Relaxed crystal structures

PbSO3 (Pnma), relaxed in r2SCAN+rVV10:
{"group": "Pnma", "cell": {"a": 7.859, "b": 5.463, "c": 6.764}, "sites": [["Pb", "4c", 0.188, 0.25, 0.133], ["S", "4c", 0.034, 0.25, 0.648], ["O", "4c", 0.1907, 0.25, 0.5155], ["O", "8d", 0.0606, 0.0285, 0.7853]]}

Lu2O2(SO4) (C2/c), relaxed in r2SCAN+rVV10:
{"group": "C2/c", "cell": {"a": 13.019, "b": 4.098, "c": 7.869, "beta": 108.32}, "sites": [["Lu", "8f", 0.1727, 0.4888, 0.0847], ["S", "4e", 0, 0.0545, 0.25], ["O", "8f", 0.2443, 0.9778, 0.1228], ["O", "8f", 1, 0.2702, 0.0979], ["O", "8f", 0.0973, 0.8511, 0.3005]]}

LuAsO3 (Pnma), relaxed in r2SCAN+rVV10:
{"group": "Pnma", "cell": {"a": 6.233, "b": 8.028, "c": 5.201}, "sites": [["Lu", "4b", 0, 0, 0.5], ["As", "4c", 0.01, 0.25, -0.0232], ["O", "4c", 0.058, 0.25, 0.317], ["O", "8d", 0.1768, 0.0798, 0.8666]]}

YbSO4 (Cmcm), relaxed in r2SCAN+rVV10:
{"group": "Cmcm", "cell": {"a": 6.964, "b": 6.236, "c": 7.026}, "sites": [["Yb", "4c", 0, 0.6481, 0.25], ["S", "4c", 0, 0.1501, 0.25], ["O", "8g", 0.1713, 0.0091, 0.25], ["O", "8f", 0, 0.2926, 0.0813]]}

PbSO4 (Cmcm), relaxed in r2SCAN+rVV10:
{"group": "Cmcm", "cell": {"a": 7.259, "b": 6.597, "c": 7.471}, "sites": [["Pb", "4c", 0, 0.6625, 0.25], ["S", "4c", 0, 0.1677, 0.25], ["O", "8g", 0.1645, 0.0344, 0.25], ["O", "8f", 0, 0.3028, 0.091]]}

LuAsO4 (Cmcm), relaxed in PBE:
{"group": "Cmcm", "cell": {"a": 7.092, "b": 6.332, "c": 6.979}, "sites": [["Lu", "4c", 0, 0.6199, 0.25], ["As", "4c", 0, 0.1343, 0.25], ["O", "8g", 0.191, 0.9728, 0.25], ["O", "8f", 0, 0.3089, 0.0627]]}

LuAsO4 (Cmcm), relaxed in PBE:
{"group": "Cmcm", "cell": {"a": 5.674, "b": 8.56, "c": 7.2}, "sites": [["Lu", "4a", 0, 0, 0], ["As", "4c", 0, 0.3548, 0.25], ["O", "8f", 0, 0.2505, 0.0523], ["O", "8g", 0.2512, 0.4714, 0.25]]}

PbSO4 (Ama2), relaxed in r2SCAN+rVV10:
{"group": "Ama2", "cell": {"a": 5.345, "b": 12.824, "c": 4.618}, "sites": [["Pb", "4b", 0.25, 0.8682, 0.537], ["S", "4b", 0.25, 0.1133, 0.0258], ["O", "4b", 0.25, 0.0134, 0.1736], ["O", "4b", 0.25, 0.0959, 0.707], ["O", "8c", 0.0251, 0.1774, 0.1011]]}

PbSO4 (Pmn21), relaxed in r2SCAN+rVV10:
{"group": "Pmn2_1", "cell": {"a": 5.199, "b": 7.063, "c": 4.663}, "sites": [["Pb", "2a", 0, 0.6997, 0.037], ["S", "2a", 0, 0.2274, -0.014], ["O", "2a", 0, 0.0383, 0.1138], ["O", "2a", 0, 0.2227, 0.6689], ["O", "4b", 0.2332, 0.3357, 0.0785]]}

LaAsO3 (Pnma), relaxed in PBE:
{"group": "Pnma", "cell": {"a": 7.868, "b": 5.636, "c": 6.816}, "sites": [["La", "4c", 0.1716, 0.25, 0.1288], ["As", "4c", 0.012, 0.25, 0.6395], ["O", "4c", 0.1903, 0.25, 0.4865], ["O", "8d", 0.0696, 0.0119, 0.7992]]}

LaAsO3 (Pnma), relaxed in r2SCAN+rVV10:
{"group": "Pnma", "cell": {"a": 11.956, "b": 5.292, "c": 4.425}, "sites": [["La", "4c", 0.3518, 0.25, -0.0547], ["As", "4c", 0.0731, 0.25, -0.0221], ["O", "4c", 0.0606, 0.25, 0.3749], ["O", "8d", 0.171, 0.0021, -0.0626]]}
